Relaxed structures from a DFT study of S substituting for Si at the metastable form of the coincidence interface of Si-terminated NiSi2(111) with O-terminated α-quartz SiO2(0001)

They can include metastable forms and reference structures, such as a clean host or a free molecule. Learned potentials proposed many of the starting structures, and made any amorphous part.

A slab (Ni37O48SSi93, net moment 3.8 μB), relaxed in r2SCAN with the first 33 atoms held:
179
Lattice="9.52 3.2978 0 -7.616 6.5957 0 0 0 39.92" pbc="T T F"
Si -4.725 6.438 15.118
Si 0.007 7.894 15.111
Si -1.216 3.281 15.294
Si 3.422 4.505 15.457
O 3.299 1.285 15.722
O 0.062 6.481 15.89
O -1.65 4.631 16.091
O -0.281 2.346 16.247
O 0.057 9.114 16.187
O -5.008 5.403 16.331
O 2.869 5.795 16.277
O 3.897 3.492 16.68
Si -0.904 5.771 17.042
Si 3.814 1.872 17.183
Si 0.181 2.374 17.831
Si 2.185 5.782 17.799
Si 0.182 8.958 17.827
Si -5.48 5.61 17.904
Si 5.989 5.664 18.043
Ni -1.783 7.681 18.413
Ni 2.107 1.283 18.648
Ni 0.314 4.602 18.624
Ni 4.049 4.513 18.654
Ni 2.094 7.889 18.708
Ni -3.618 4.494 18.822
Ni 7.812 4.509 18.758
Si 5.904 3.304 19.25
Si 0.221 0.179 19.264
Si 2.149 3.438 19.348
Si -1.619 3.474 19.327
Si -3.626 6.698 19.329
Si 3.986 6.716 19.282
Si 0.19 6.78 19.31
O 2.371 9.026 6.499
O -2.164 7.371 6.632
O 0.918 4.118 6.867
O 5.606 5.748 6.884
O 2.715 2.306 7.58
O 7.407 3.978 7.663
O -0.723 0.845 8.049
Si 1.934 9.236 8.041
O 4.07 2.454 8.068
Si 1.758 3.572 8.133
Si -2.756 7.573 8.121
Si 6.479 5.287 8.163
O -3.75 6.403 8.602
O 0.89 8.163 8.631
O -2.022 3.091 8.764
O 2.732 4.645 8.853
O -6.35 6.037 9.074
O 0.668 3.002 9.193
O 5.406 4.817 9.288
O -1.66 7.822 9.286
Si -4.89 6.228 9.724
Si -0.812 3.176 9.828
Si -0.181 8.154 9.829
Si 3.929 4.665 9.935
O -0.833 4.637 10.51
O 7.407 2.965 10.629
O -4.493 4.937 10.628
O 2.665 0.951 10.655
O 3.831 3.348 10.869
O 3.707 5.945 10.897
O 0.284 7.014 10.873
O -1.08 2.079 10.984
Si 3.14 2.121 11.643
Si -0.284 5.694 11.583
Si 7.877 4.059 11.707
Si 4.32 7.214 11.66
O 3.107 7.999 12.366
O 1.821 2.613 12.456
O 0.936 5.098 12.482
O -1.555 6.096 12.495
O 4.262 1.536 12.649
O 9.084 3.493 12.61
O 6.618 4.405 12.681
O 5.374 6.717 12.799
Si 1.165 3.767 13.372
Si -2.434 7.062 13.414
Si 2.335 8.977 13.363
Si 5.897 5.459 13.666
O -0.311 3.441 13.963
O -3.429 6.056 14.233
O 1.319 8.035 14.207
O -6.096 6.474 14.271
O -1.41 7.941 14.334
O 4.644 4.796 14.465
O 2.167 3.958 14.629
O -2.599 2.598 14.845
Si -1.714 7.779 20.763
Si 2.134 1.243 20.897
Si 0.261 4.532 20.885
Si 4.038 4.472 20.884
Si 2.124 7.83 20.936
Si -3.535 4.548 21.003
Si 7.843 4.532 20.963
Ni 0.226 0.142 21.732
Ni 5.941 3.373 21.674
Ni 0.204 6.733 21.708
Ni 4.049 6.693 21.681
Ni -1.633 3.429 21.756
Ni 2.147 3.429 21.764
Ni -3.589 6.739 21.75
Si -5.491 5.617 22.437
Si 2.118 5.635 22.432
Si 5.958 5.594 22.416
Si 0.229 8.916 22.441
Si 0.254 2.327 22.478
Si 4.04 2.32 22.468
Si -1.673 5.64 22.461
Si 0.22 0.138 24.04
Si -1.656 3.431 24.045
Si 2.147 3.427 24.049
Si 5.936 3.402 23.992
Si -3.584 6.727 24.038
Si 0.215 6.726 24.012
Si 4.036 6.718 24.006
Ni 0.25 2.336 24.83
Ni 4.047 2.316 24.818
Ni -5.5 5.62 24.791
Ni -1.68 5.638 24.806
Ni 2.122 5.642 24.782
Ni 5.946 5.604 24.75
Ni 0.218 8.914 24.782
Si -3.582 4.514 25.525
Si 4.03 4.522 25.518
Si 7.852 4.516 25.539
Si 2.148 1.223 25.592
Si 0.222 4.544 25.569
Si -1.674 7.824 25.604
Si 2.117 7.828 25.573
Si -5.48 5.626 27.142
Si -1.686 5.649 27.141
Si 2.118 5.634 27.127
Si 5.944 5.599 27.094
Si 0.224 8.909 27.127
Si 0.25 2.341 27.155
Si 4.052 2.298 27.157
Ni -3.575 4.505 27.815
Ni 4.024 4.497 27.799
Ni 7.865 4.508 27.827
Ni 2.153 1.221 27.92
Ni 0.207 4.567 27.882
Ni -1.668 7.825 27.941
Ni 2.119 7.828 27.89
Si -1.684 3.409 28.629
Si 4.04 6.695 28.601
Si 0.253 0.129 28.699
Si 2.107 3.445 28.676
Si 5.95 3.435 28.69
Si -3.553 6.678 28.728
Si 0.214 6.764 28.771
Si 4.027 4.425 30.131
Si -3.558 4.436 30.219
Si 7.921 4.485 30.176
Si 2.285 1.256 30.337
Si 0.17 4.658 30.268
Si 2.159 7.857 30.271
Si -1.715 7.873 30.486
Ni 4.063 6.656 30.805
Ni -1.646 3.369 30.876
Ni 1.983 3.595 30.943
Ni 6.036 3.563 30.942
Ni 0.351 0.145 30.983
Ni -3.527 6.52 30.988
Ni 0.234 6.844 31.066
Ni 4.018 2.329 31.332
Si 0.293 2.318 31.74
Si -5.429 5.502 31.829
Si -1.625 5.526 31.858
Si 2.081 5.835 31.887
Si 0.255 9.078 31.87
Si 5.914 5.642 31.99
Ni 3.858 4.593 32.369
Si 2.671 2.738 33.041
Si -1.612 2.786 33.176
Si 4.001 6.791 33.259
Si -0.164 0.498 33.406
S -1.335 4.81 33.914

A slab (Ni37O48SSi93, net moment 3.8 μB), relaxed in r2SCAN with the first 33 atoms held:
179
Lattice="9.52 3.2978 0 -7.616 6.5957 0 0 0 39.92" pbc="T T F"
Si -4.725 6.438 15.118
Si 0.007 7.894 15.111
Si -1.216 3.281 15.294
Si 3.422 4.505 15.457
O 3.299 1.285 15.722
O 0.062 6.481 15.89
O -1.65 4.631 16.091
O -0.281 2.346 16.247
O 0.057 9.114 16.187
O -5.008 5.403 16.331
O 2.869 5.795 16.277
O 3.897 3.492 16.68
Si -0.904 5.771 17.042
Si 3.814 1.872 17.183
Si 0.181 2.374 17.831
Si 2.185 5.782 17.799
Si 0.182 8.958 17.827
Si -5.48 5.61 17.904
Si 5.989 5.664 18.043
Ni -1.783 7.681 18.413
Ni 2.107 1.283 18.648
Ni 0.314 4.602 18.624
Ni 4.049 4.513 18.654
Ni 2.094 7.889 18.708
Ni -3.618 4.494 18.822
Ni 7.812 4.509 18.758
Si 5.904 3.304 19.25
Si 0.221 0.179 19.264
Si 2.149 3.438 19.348
Si -1.619 3.474 19.327
Si -3.626 6.698 19.329
Si 3.986 6.716 19.282
Si 0.19 6.78 19.31
O 2.365 9.023 6.498
O -2.158 7.376 6.635
O 0.924 4.122 6.864
O 5.604 5.746 6.886
O 2.72 2.31 7.579
O 7.405 3.977 7.667
O -0.724 0.845 8.048
Si 1.933 9.236 8.041
O 4.073 2.457 8.072
Si 1.762 3.575 8.131
Si -2.753 7.576 8.124
Si 6.478 5.288 8.165
O -3.747 6.404 8.602
O 0.893 8.164 8.636
O -2.021 3.092 8.764
O 2.734 4.648 8.855
O -6.347 6.039 9.069
O 0.67 3.004 9.188
O 5.407 4.821 9.294
O -1.659 7.824 9.291
Si -4.889 6.23 9.722
Si -0.81 3.178 9.826
Si -0.179 8.156 9.833
Si 3.93 4.668 9.939
O -0.83 4.64 10.507
O 7.41 2.967 10.632
O -4.493 4.939 10.627
O 2.664 0.954 10.652
O 3.83 3.351 10.872
O 3.706 5.948 10.899
O 0.284 7.017 10.879
O -1.075 2.081 10.983
Si 3.141 2.12 11.643
Si -0.282 5.693 11.584
Si 7.876 4.065 11.709
Si 4.316 7.22 11.661
O 3.101 8.009 12.358
O 1.822 2.609 12.459
O 0.938 5.095 12.48
O -1.553 6.091 12.498
O 4.265 1.532 12.646
O 9.077 3.5 12.621
O 6.613 4.417 12.674
O 5.365 6.726 12.805
Si 1.166 3.765 13.372
Si -2.432 7.06 13.414
Si 2.332 8.98 13.363
Si 5.894 5.465 13.666
O -0.311 3.441 13.963
O -3.429 6.056 14.234
O 1.32 8.034 14.207
O -6.096 6.474 14.271
O -1.409 7.941 14.333
O 4.643 4.797 14.465
O 2.167 3.958 14.63
O -2.6 2.6 14.844
Si -1.713 7.78 20.763
Si 2.132 1.246 20.897
Si 0.257 4.532 20.887
Si 4.038 4.47 20.884
Si 2.123 7.83 20.937
Si 7.84 4.532 20.961
Si -3.538 4.553 21.004
Ni 0.223 0.142 21.728
Ni 5.942 3.372 21.676
Ni 0.205 6.732 21.714
Ni 4.049 6.692 21.675
Ni -1.64 3.429 21.753
Ni 2.143 3.432 21.766
Ni -3.592 6.745 21.752
Si -5.494 5.615 22.432
Si 2.121 5.637 22.437
Si 5.954 5.593 22.421
Si 0.229 8.917 22.445
Si 0.248 2.328 22.468
Si 4.039 2.327 22.471
Si -1.676 5.64 22.46
Si 0.22 0.138 24.035
Si -1.667 3.43 24.042
Si 5.943 3.402 23.994
Si -3.584 6.736 24.039
Si 0.22 6.725 24.019
Si 4.036 6.715 24.002
Si 2.145 3.428 24.05
Ni 0.237 2.337 24.814
Ni 4.052 2.329 24.823
Ni -5.499 5.616 24.779
Ni -1.682 5.638 24.799
Ni 2.132 5.641 24.79
Ni 5.937 5.6 24.758
Ni 0.227 8.914 24.795
Si -3.583 4.512 25.521
Si 7.848 4.52 25.545
Si 2.142 1.228 25.557
Si 0.224 4.543 25.562
Si 4.029 4.524 25.561
Si -1.673 7.826 25.598
Si 2.123 7.826 25.584
Si 0.239 2.34 27.139
Si -5.489 5.626 27.124
Si -1.684 5.646 27.128
Si 2.122 5.634 27.139
Si 5.932 5.596 27.103
Si 0.227 8.917 27.141
Si 4.055 2.317 27.155
Ni -3.581 4.502 27.807
Ni 7.852 4.519 27.844
Ni 2.151 1.235 27.856
Ni 4.02 4.506 27.877
Ni 0.213 4.559 27.87
Ni -1.665 7.823 27.931
Ni 2.12 7.831 27.908
Si -1.675 3.414 28.629
Si 4.027 6.712 28.65
Si 0.26 0.154 28.68
Si 2.085 3.425 28.708
Si 5.962 3.426 28.702
Si -3.58 6.704 28.665
Si 0.214 6.745 28.764
Si -3.581 4.471 30.147
Si 4.014 4.411 30.2
Si 7.925 4.507 30.224
Si 2.24 1.271 30.296
Si 0.148 4.619 30.262
Si 2.13 7.859 30.294
Si -1.748 7.854 30.42
Ni 0.318 0.191 30.922
Ni -1.667 3.386 30.884
Ni -3.601 6.56 30.904
Ni 4.034 6.709 30.896
Ni 1.925 3.52 30.993
Ni 6.078 3.489 30.953
Ni 0.198 6.799 31.065
Ni 4.013 2.356 31.327
Si 5.949 5.602 31.659
Si -1.716 5.624 31.771
Si 2.023 5.708 31.77
Si -5.422 5.561 31.928
Si 0.318 8.996 31.874
Si 0.22 2.296 32.076
Ni 3.861 4.688 32.446
Si 2.724 2.756 33.078
Si -2.387 3.826 33.133
Si -7.315 6.533 33.265
Si 4.581 6.781 33.36
S -0.785 2.697 34.046

A slab (Ni37O48SSi93, net moment 3.7 μB), relaxed in r2SCAN with the first 33 atoms held:
179
Lattice="9.52 3.2978 0 -7.616 6.5957 0 0 0 39.92" pbc="T T F"
Si -4.725 6.438 15.118
Si 0.007 7.894 15.111
Si -1.216 3.281 15.294
Si 3.422 4.505 15.457
O 3.299 1.285 15.722
O 0.062 6.481 15.89
O -1.65 4.631 16.091
O -0.281 2.346 16.247
O 0.057 9.114 16.187
O -5.008 5.403 16.331
O 2.869 5.795 16.277
O 3.897 3.492 16.68
Si -0.904 5.771 17.042
Si 3.814 1.872 17.183
Si 0.181 2.374 17.831
Si 2.185 5.782 17.799
Si 0.182 8.958 17.827
Si -5.48 5.61 17.904
Si 5.989 5.664 18.043
Ni -1.783 7.681 18.413
Ni 2.107 1.283 18.648
Ni 0.314 4.602 18.624
Ni 4.049 4.513 18.654
Ni 2.094 7.889 18.708
Ni -3.618 4.494 18.822
Ni 7.812 4.509 18.758
Si 5.904 3.304 19.25
Si 0.221 0.179 19.264
Si 2.149 3.438 19.348
Si -1.619 3.474 19.327
Si -3.626 6.698 19.329
Si 3.986 6.716 19.282
Si 0.19 6.78 19.31
O 2.368 9.026 6.498
O -2.16 7.371 6.634
O 0.924 4.117 6.864
O 5.606 5.747 6.884
O 2.717 2.305 7.584
O 7.408 3.978 7.666
O -0.721 0.847 8.049
Si 1.935 9.237 8.041
O 4.073 2.454 8.069
Si 1.761 3.573 8.133
Si -2.752 7.573 8.122
Si 6.479 5.288 8.163
O -3.746 6.402 8.604
O 0.893 8.165 8.634
O -2.021 3.092 8.763
O 2.735 4.646 8.853
O -6.347 6.038 9.072
O 0.67 3.006 9.193
O 5.407 4.819 9.29
O -1.658 7.824 9.288
Si -4.888 6.228 9.724
Si -0.811 3.178 9.827
Si -0.179 8.156 9.831
Si 3.931 4.666 9.937
O -0.834 4.64 10.509
O 7.408 2.967 10.631
O -4.493 4.936 10.628
O 2.667 0.951 10.655
O 3.832 3.348 10.869
O 3.707 5.945 10.899
O 0.286 7.016 10.876
O -1.077 2.081 10.984
Si 3.141 2.121 11.643
Si -0.282 5.694 11.583
Si 7.877 4.063 11.707
Si 4.317 7.216 11.661
O 3.101 8.004 12.36
O 1.821 2.611 12.457
O 0.937 5.096 12.479
O -1.551 6.096 12.498
O 4.264 1.536 12.649
O 9.08 3.497 12.615
O 6.616 4.413 12.677
O 5.367 6.723 12.805
Si 1.166 3.765 13.371
Si -2.433 7.062 13.415
Si 2.333 8.978 13.362
Si 5.895 5.463 13.667
O -0.311 3.441 13.963
O -3.429 6.056 14.233
O 1.32 8.035 14.207
O -6.095 6.473 14.269
O -1.411 7.943 14.335
O 4.644 4.795 14.466
O 2.167 3.958 14.629
O -2.6 2.599 14.846
Si -1.712 7.781 20.765
Si 2.132 1.243 20.897
Si 0.258 4.53 20.887
Si 4.041 4.47 20.883
Si 2.123 7.827 20.936
Si 7.844 4.534 20.962
Si -3.536 4.555 21.003
Ni 0.224 0.138 21.728
Ni 5.947 3.378 21.674
Ni 0.205 6.729 21.711
Ni 4.052 6.691 21.669
Ni -1.639 3.431 21.757
Ni 2.146 3.431 21.757
Ni -3.591 6.748 21.751
Si -5.491 5.612 22.428
Si 2.124 5.634 22.428
Si 5.955 5.597 22.424
Si 0.229 8.914 22.444
Si 0.251 2.326 22.459
Si 4.042 2.33 22.467
Si -1.677 5.642 22.462
Si 0.219 0.13 24.034
Si -1.666 3.434 24.047
Si 2.15 3.425 24.041
Si 5.946 3.41 23.993
Si -3.584 6.736 24.039
Si 0.219 6.72 24.018
Si 4.04 6.713 23.995
Ni 0.244 2.332 24.798
Ni 4.058 2.337 24.812
Ni -5.496 5.607 24.771
Ni -1.688 5.641 24.806
Ni 2.136 5.634 24.774
Ni 5.936 5.609 24.767
Ni 0.22 8.905 24.792
Si 2.149 1.22 25.543
Si -3.585 4.517 25.548
Si 0.226 4.542 25.542
Si 7.85 4.518 25.527
Si 4.032 4.527 25.565
Si -1.679 7.827 25.614
Si 2.125 7.82 25.569
Si 0.244 2.341 27.119
Si 4.056 2.331 27.145
Si -5.479 5.618 27.123
Si 2.138 5.639 27.121
Si 5.939 5.611 27.115
Si -1.686 5.654 27.142
Si 0.219 8.91 27.133
Ni 2.162 1.23 27.827
Ni 7.862 4.514 27.812
Ni 0.223 4.569 27.835
Ni -3.57 4.518 27.853
Ni 4.03 4.521 27.886
Ni 2.12 7.826 27.884
Ni -1.684 7.833 27.963
Si -1.653 3.407 28.621
Si 0.269 0.151 28.656
Si 2.098 3.429 28.669
Si 5.975 3.454 28.713
Si 4.036 6.727 28.692
Si 0.214 6.752 28.74
Si -3.591 6.706 28.751
Si 2.218 1.292 30.21
Si -3.536 4.437 30.227
Si 4.025 4.378 30.227
Si 7.932 4.479 30.182
Si 0.178 4.628 30.205
Si 2.119 7.844 30.261
Si -1.775 7.908 30.412
Ni -1.581 3.332 30.848
Ni 0.351 0.169 30.897
Ni 1.939 3.495 30.926
Ni 4.038 6.731 30.946
Ni 6.06 3.559 30.977
Ni -3.638 6.527 31.038
Ni 0.159 6.81 31.032
Ni 4.001 2.317 31.442
Si -1.665 5.509 31.792
Si 1.999 5.741 31.772
Si 0.273 9.013 31.822
Si 6.015 5.658 31.916
Si -5.576 5.62 32.126
Si 0.189 2.272 32.207
Ni 3.779 4.666 32.464
S -4.085 7.44 33.147
Si 2.484 2.86 33.16
Si -1.762 3.552 33.241
Si -7.544 6.614 33.27
Si 4.316 6.749 33.373

A slab (Ni37O48Si94, net moment 3.7 μB), relaxed in r2SCAN with the first 33 atoms held:
179
Lattice="9.52 3.2978 0 -7.616 6.5957 0 0 0 39.92" pbc="T T F"
Si -4.725 6.438 15.118
Si 0.007 7.894 15.111
Si -1.216 3.281 15.294
Si 3.422 4.505 15.457
O 3.299 1.285 15.722
O 0.062 6.481 15.89
O -1.65 4.631 16.091
O -0.281 2.346 16.247
O 0.057 9.114 16.187
O -5.008 5.403 16.331
O 2.869 5.795 16.277
O 3.897 3.492 16.68
Si -0.904 5.771 17.042
Si 3.814 1.872 17.183
Si 0.181 2.374 17.831
Si 2.185 5.782 17.799
Si 0.182 8.958 17.827
Si -5.48 5.61 17.904
Si 5.989 5.664 18.043
Ni -1.783 7.681 18.413
Ni 2.107 1.283 18.648
Ni 0.314 4.602 18.624
Ni 4.049 4.513 18.654
Ni 2.094 7.889 18.708
Ni -3.618 4.494 18.822
Ni 7.812 4.509 18.758
Si 5.904 3.304 19.25
Si 0.221 0.179 19.264
Si 2.149 3.438 19.348
Si -1.619 3.474 19.327
Si -3.626 6.698 19.329
Si 3.986 6.716 19.282
Si 0.19 6.78 19.31
O 2.363 9.019 6.499
O -2.152 7.379 6.639
O 0.928 4.125 6.864
O 5.604 5.745 6.89
O 2.724 2.314 7.578
O 7.405 3.975 7.669
O -0.723 0.843 8.048
Si 1.933 9.234 8.042
O 4.076 2.459 8.075
Si 1.765 3.578 8.131
Si -2.75 7.578 8.126
Si 6.479 5.287 8.167
O -3.746 6.406 8.601
O 0.892 8.163 8.639
O -2.019 3.091 8.765
O 2.736 4.65 8.856
O -6.346 6.037 9.069
O 0.672 3.005 9.186
O 5.409 4.821 9.298
O -1.659 7.826 9.297
Si -4.888 6.231 9.721
Si -0.807 3.179 9.825
Si -0.179 8.157 9.837
Si 3.931 4.67 9.941
O -0.827 4.641 10.505
O 2.663 0.958 10.648
O 7.413 2.97 10.634
O -4.491 4.942 10.629
O 3.83 3.354 10.876
O 3.707 5.951 10.901
O 0.284 7.019 10.885
O -1.068 2.083 10.984
Si 3.142 2.12 11.642
Si -0.28 5.692 11.585
Si 7.875 4.07 11.71
Si 4.312 7.225 11.661
O 3.093 8.019 12.348
O 1.824 2.605 12.462
O 0.94 5.091 12.478
O -1.551 6.084 12.502
O 4.268 1.528 12.641
O 9.067 3.506 12.634
O 6.606 4.428 12.666
O 5.355 6.734 12.814
Si 1.167 3.763 13.372
Si -2.431 7.058 13.413
Si 2.328 8.983 13.364
Si 5.89 5.471 13.666
O -0.31 3.441 13.964
O -3.428 6.056 14.235
O 1.322 8.032 14.209
O -6.095 6.473 14.27
O -1.408 7.942 14.331
O 4.643 4.797 14.466
O 2.167 3.957 14.63
O -2.6 2.601 14.843
Si -1.713 7.779 20.763
Si 2.131 1.244 20.897
Si 0.259 4.532 20.887
Si 4.04 4.47 20.884
Si 2.122 7.83 20.935
Si 7.843 4.535 20.962
Si -3.537 4.556 21.003
Ni 0.223 0.14 21.73
Ni 5.946 3.373 21.672
Ni 0.204 6.731 21.714
Ni 4.049 6.694 21.67
Ni -1.638 3.433 21.755
Ni 2.145 3.431 21.762
Ni -3.591 6.748 21.754
Si -5.492 5.615 22.43
Si 2.122 5.636 22.43
Si 5.955 5.595 22.413
Si 0.229 8.915 22.446
Si 0.25 2.327 22.464
Si 4.041 2.33 22.47
Si -1.677 5.643 22.463
Si 0.22 0.133 24.036
Si -1.667 3.434 24.043
Si 2.147 3.425 24.047
Si 5.945 3.402 23.991
Si -3.585 6.738 24.042
Si 0.218 6.722 24.02
Si 4.038 6.713 23.995
Ni 5.936 5.6 24.743
Ni 0.239 2.334 24.806
Ni 4.055 2.336 24.823
Ni -5.497 5.611 24.777
Ni -1.688 5.641 24.808
Ni 2.134 5.635 24.777
Ni 0.224 8.908 24.797
Si 2.144 1.224 25.549
Si -3.586 4.505 25.525
Si 7.844 4.519 25.532
Si 0.224 4.542 25.552
Si 4.032 4.531 25.562
Si -1.676 7.829 25.611
Si 2.125 7.819 25.575
Si 0.241 2.341 27.131
Si -5.481 5.62 27.125
Si 2.132 5.638 27.125
Si 5.937 5.6 27.091
Si -1.688 5.652 27.141
Si 0.225 8.912 27.143
Si 4.053 2.332 27.157
Ni 2.154 1.234 27.84
Ni -3.575 4.489 27.813
Ni 7.851 4.519 27.821
Ni 0.222 4.566 27.849
Ni 4.031 4.53 27.879
Ni 2.125 7.822 27.891
Ni -1.676 7.837 27.957
Si -1.663 3.413 28.633
Si 0.258 0.15 28.653
Si 2.104 3.428 28.679
Si 5.963 3.453 28.72
Si -3.592 6.685 28.679
Si 4.034 6.729 28.703
Si 0.214 6.75 28.754
Si -3.547 4.438 30.184
Si 4.012 4.445 30.21
Si 7.917 4.504 30.194
Si 0.17 4.633 30.226
Si 2.225 1.297 30.27
Si 2.105 7.857 30.271
Si -1.769 7.9 30.425
Ni 0.324 0.176 30.887
Ni -1.614 3.37 30.874
Ni 1.963 3.531 30.927
Ni -3.619 6.529 30.924
Ni 6.032 3.572 30.978
Ni 4.033 6.777 30.971
Ni 0.158 6.81 31.056
Ni 4.011 2.296 31.458
Si 2.011 5.739 31.779
Si 0.269 9.03 31.822
Si -1.7 5.575 31.877
Si 6.005 5.682 31.911
Si 0.227 2.311 32.116
Si -5.531 5.62 32.151
Ni 3.812 4.666 32.454
Si 2.57 2.847 33.145
Si -3.798 7.211 33.118
Si 0.121 0.095 33.259
Si -1.76 3.549 33.258
Si 4.329 6.724 33.399

A slab (Ni37O48SSi93, net moment 3.8 μB), relaxed in r2SCAN with the first 33 atoms held:
179
Lattice="9.52 3.2978 0 -7.616 6.5957 0 0 0 39.92" pbc="T T F"
Si -4.725 6.438 15.118
Si 0.007 7.894 15.111
Si -1.216 3.281 15.294
Si 3.422 4.505 15.457
O 3.299 1.285 15.722
O 0.062 6.481 15.89
O -1.65 4.631 16.091
O -0.281 2.346 16.247
O 0.057 9.114 16.187
O -5.008 5.403 16.331
O 2.869 5.795 16.277
O 3.897 3.492 16.68
Si -0.904 5.771 17.042
Si 3.814 1.872 17.183
Si 0.181 2.374 17.831
Si 2.185 5.782 17.799
Si 0.182 8.958 17.827
Si -5.48 5.61 17.904
Si 5.989 5.664 18.043
Ni -1.783 7.681 18.413
Ni 2.107 1.283 18.648
Ni 0.314 4.602 18.624
Ni 4.049 4.513 18.654
Ni 2.094 7.889 18.708
Ni -3.618 4.494 18.822
Ni 7.812 4.509 18.758
Si 5.904 3.304 19.25
Si 0.221 0.179 19.264
Si 2.149 3.438 19.348
Si -1.619 3.474 19.327
Si -3.626 6.698 19.329
Si 3.986 6.716 19.282
Si 0.19 6.78 19.31
O 2.37 9.029 6.499
O -2.169 7.373 6.631
O 0.918 4.122 6.866
O 5.604 5.752 6.885
O 2.716 2.309 7.578
O 7.405 3.979 7.664
O -0.724 0.847 8.049
Si 1.933 9.238 8.041
O 4.07 2.456 8.07
Si 1.758 3.574 8.131
Si -2.758 7.574 8.121
Si 6.477 5.289 8.164
O -3.753 6.405 8.603
O 0.89 8.164 8.63
O -2.022 3.092 8.765
O 2.732 4.647 8.853
O -6.352 6.038 9.075
O 0.669 3.002 9.192
O 5.405 4.82 9.29
O -1.66 7.821 9.285
Si -4.892 6.228 9.725
Si -0.811 3.175 9.828
Si -0.182 8.154 9.828
Si 3.929 4.665 9.936
O -0.832 4.637 10.51
O 7.406 2.965 10.629
O -4.494 4.935 10.626
O 2.663 0.95 10.658
O 3.831 3.347 10.868
O 3.706 5.944 10.899
O 0.284 7.014 10.872
O -1.078 2.078 10.984
Si 3.139 2.121 11.644
Si -0.284 5.694 11.582
Si 7.877 4.059 11.707
Si 4.319 7.214 11.661
O 3.106 8 12.365
O 1.82 2.614 12.456
O 0.935 5.099 12.482
O -1.555 6.096 12.494
O 9.083 3.492 12.611
O 4.262 1.536 12.65
O 6.618 4.407 12.68
O 5.373 6.718 12.8
Si 1.165 3.768 13.372
Si -2.434 7.062 13.414
Si 2.334 8.977 13.363
Si 5.897 5.46 13.666
O -0.312 3.442 13.963
O -3.429 6.056 14.233
O 1.32 8.035 14.207
O -6.096 6.474 14.27
O -1.41 7.941 14.334
O 4.644 4.796 14.465
O 2.166 3.958 14.629
O -2.6 2.598 14.846
Si -1.715 7.782 20.763
Si 2.128 1.244 20.896
Si 0.257 4.533 20.888
Si 4.038 4.471 20.884
Si 2.119 7.83 20.936
Si 7.841 4.534 20.962
Si -3.539 4.554 21.003
Ni 0.221 0.14 21.734
Ni 5.942 3.376 21.679
Ni -3.594 6.747 21.749
Ni 0.2 6.733 21.715
Ni 4.047 6.694 21.672
Ni -1.64 3.432 21.759
Ni 2.143 3.43 21.762
Si -5.492 5.615 22.432
Si 2.118 5.636 22.428
Si 5.951 5.597 22.42
Si 0.226 8.917 22.45
Si 0.248 2.327 22.468
Si 4.039 2.328 22.471
Si -1.681 5.643 22.464
Si 0.217 0.132 24.04
Si -1.67 3.434 24.047
Si 2.142 3.425 24.046
Si 5.94 3.408 23.997
Si -3.589 6.74 24.036
Si 0.21 6.726 24.02
Si 4.031 6.716 23.998
Ni 0.238 2.331 24.813
Ni 4.05 2.336 24.822
Ni -5.494 5.613 24.779
Ni -1.695 5.644 24.808
Ni 2.122 5.637 24.772
Ni 5.93 5.609 24.76
Ni 0.219 8.911 24.802
Si -3.587 4.514 25.546
Si 0.215 4.541 25.544
Si 7.839 4.523 25.537
Si 2.146 1.223 25.557
Si 4.023 4.532 25.552
Si -1.682 7.83 25.612
Si 2.127 7.821 25.567
Si 0.237 2.339 27.136
Si -5.472 5.623 27.129
Si 2.12 5.635 27.118
Si 5.928 5.61 27.109
Si -1.704 5.659 27.141
Si 0.225 8.918 27.146
Si 4.054 2.326 27.16
Ni 7.844 4.525 27.828
Ni 0.199 4.566 27.835
Ni 2.162 1.228 27.854
Ni -3.578 4.505 27.851
Ni 4.013 4.523 27.862
Ni 2.138 7.819 27.877
Ni -1.676 7.838 27.957
Si 0.252 0.148 28.631
Si -1.678 3.414 28.649
Si 2.08 3.426 28.66
Si 5.95 3.453 28.718
Si -3.582 6.702 28.728
Si 4.037 6.718 28.695
Si 0.224 6.756 28.715
Si 3.992 4.433 30.186
Si -3.558 4.452 30.244
Si 7.901 4.517 30.21
Si 0.141 4.65 30.191
Si 2.243 1.273 30.296
Si 2.141 7.862 30.253
Si -1.776 7.9 30.458
Ni 0.309 0.176 30.845
Ni -1.629 3.377 30.91
Ni 1.907 3.53 30.913
Ni 6.026 3.565 30.981
Ni -3.61 6.546 30.992
Ni 4.038 6.732 30.957
Ni 0.19 6.845 30.994
Ni 3.983 2.366 31.362
Si 1.96 5.707 31.741
Si -1.672 5.635 31.767
Si 0.286 9.035 31.817
Si 5.982 5.652 31.869
Si -5.523 5.636 31.985
Si 0.239 2.282 32.096
Ni 3.781 4.675 32.409
Si 2.608 2.816 33.058
Si 0.179 0.072 33.234
Si -1.237 3.855 33.243
Si 4.049 6.793 33.375
S -3.158 2.941 33.976
